Relaxed surfaces of CdPd5 (C2/m)

Miller indices refer to the conventional cell with roughly a = 4.7 Å, b = 8.2 Å, c = 9.1 Å, beta = 100.2°. A slab's termination, or an adsorbate's site, needn't be the most stable one. Unless it was free, the lattice is the bulk crystal's, which may come from another functional.

A (001) slab (2 Cd and 10 Pd atoms), relaxed in RPBE:
12
Lattice="4.9423 0 0 -2.4693 4.2812 0 0 0 21.3758" pbc="T T F"
Cd 0.422 0.731 7.108
Pd 2.893 2.158 7.266
Pd 0.424 3.584 7.266
Pd 2.068 0.733 9.544
Pd -0.398 2.157 9.544
Pd 2.074 3.591 9.544
Pd 3.724 0.738 11.832
Pd 1.248 2.161 11.832
Pd -1.221 3.595 11.832
Pd 2.899 2.168 14.11
Pd 0.43 3.594 14.11
Cd 0.428 0.74 14.268

A (001) slab with H added as an adsorbate (6 Cd, 1 H and 30 Pd atoms), relaxed in RPBE with the first 18 atoms held:
37
Lattice="-7.4116 4.2812 0 -0.0037 -8.5624 0 0 0 21.3758" pbc="T T F"
Cd -6.993 -3.551 5.858
Cd -2.051 -3.551 5.858
Cd -4.52 0.731 5.858
Pd -2.053 -6.404 6.016
Pd -4.522 -4.978 6.016
Pd -4.523 -2.123 6.016
Pd -6.991 -0.697 6.016
Pd -2.049 -0.697 6.016
Pd -6.992 2.158 6.016
Pd -0.402 -6.405 8.294
Pd -2.872 -4.971 8.294
Pd -5.348 -3.548 8.294
Pd -0.405 -3.548 8.294
Pd -2.871 -2.124 8.294
Pd -5.341 -0.69 8.294
Pd -0.399 -0.69 8.294
Pd -2.875 0.733 8.294
Pd -5.341 2.157 8.294
Pd -1.233 -7.829 10.588
Pd -3.706 -6.396 10.611
Pd -6.17 -4.977 10.589
Pd -1.226 -4.974 10.592
Pd -3.703 -3.547 10.594
Pd -6.169 -2.118 10.589
Pd -1.225 -2.121 10.592
Pd -3.704 -0.7 10.612
Pd -6.163 0.734 10.594
Pd -2.033 -6.406 12.877
Pd -4.492 -4.962 12.913
Pd -4.491 -2.133 12.913
Pd -6.976 -0.693 12.871
Pd -2.031 -0.688 12.878
Pd -6.975 2.161 12.871
Cd -6.991 -3.547 13.005
Cd -2.008 -3.547 13.022
Cd -4.507 0.734 13.032
H -4.62 -3.547 13.906

A (001) slab with H added as an adsorbate (6 Cd, 1 H and 30 Pd atoms), relaxed in RPBE with the first 18 atoms held:
37
Lattice="-7.4116 4.2812 0 -0.0037 -8.5624 0 0 0 21.3758" pbc="T T F"
Cd -6.993 -3.551 5.858
Cd -2.051 -3.551 5.858
Cd -4.52 0.731 5.858
Pd -2.053 -6.404 6.016
Pd -4.522 -4.978 6.016
Pd -4.523 -2.123 6.016
Pd -6.991 -0.697 6.016
Pd -2.049 -0.697 6.016
Pd -6.992 2.158 6.016
Pd -0.402 -6.405 8.294
Pd -2.872 -4.971 8.294
Pd -5.348 -3.548 8.294
Pd -0.405 -3.548 8.294
Pd -2.871 -2.124 8.294
Pd -5.341 -0.69 8.294
Pd -0.399 -0.69 8.294
Pd -2.875 0.733 8.294
Pd -5.341 2.157 8.294
Pd -1.226 -7.83 10.597
Pd -3.7 -6.401 10.597
Pd -6.17 -4.972 10.594
Pd -1.224 -4.972 10.598
Pd -3.699 -3.543 10.595
Pd -6.161 -2.119 10.595
Pd -1.225 -2.123 10.593
Pd -3.697 -0.698 10.595
Pd -6.162 0.735 10.594
Pd -2.049 -6.4 12.882
Pd -4.51 -4.961 12.872
Pd -4.519 -2.12 12.934
Pd -6.983 -0.707 12.872
Pd -2.063 -0.69 12.872
Pd -6.988 2.162 12.873
Cd -6.994 -3.555 13.031
Cd -2.04 -3.545 13.032
Cd -4.523 0.742 13.032
H -4.519 -2.123 14.492

A (001) slab with S added as an adsorbate (6 Cd, 30 Pd and 1 S atoms), relaxed in RPBE with the first 18 atoms held:
37
Lattice="-7.4116 4.2812 0 -0.0037 -8.5624 0 0 0 21.3758" pbc="T T F"
Cd -6.993 -3.551 5.858
Cd -2.051 -3.551 5.858
Cd -4.52 0.731 5.858
Pd -2.053 -6.404 6.016
Pd -4.522 -4.978 6.016
Pd -4.523 -2.123 6.016
Pd -6.991 -0.697 6.016
Pd -2.049 -0.697 6.016
Pd -6.992 2.158 6.016
Pd -0.402 -6.405 8.294
Pd -2.872 -4.971 8.294
Pd -5.348 -3.548 8.294
Pd -0.405 -3.548 8.294
Pd -2.871 -2.124 8.294
Pd -5.341 -0.69 8.294
Pd -0.399 -0.69 8.294
Pd -2.875 0.733 8.294
Pd -5.341 2.157 8.294
Pd -1.217 -7.828 10.592
Pd -3.679 -6.415 10.607
Pd -6.17 -4.97 10.589
Pd -1.219 -4.984 10.593
Pd -3.691 -3.551 10.583
Pd -6.171 -2.127 10.592
Pd -1.223 -2.126 10.583
Pd -3.695 -0.692 10.584
Pd -6.162 0.712 10.607
Pd -4.517 -2.127 12.841
Pd -2.04 -0.697 12.841
Pd -2.11 -6.397 12.91
Pd -4.524 -4.988 12.851
Pd -6.961 -0.637 12.91
Pd -6.972 2.159 12.851
Cd -2.064 -3.517 13.004
Cd -4.509 0.722 13.04
Cd -6.954 -3.609 13.055
S -0.598 -6.06 14.614
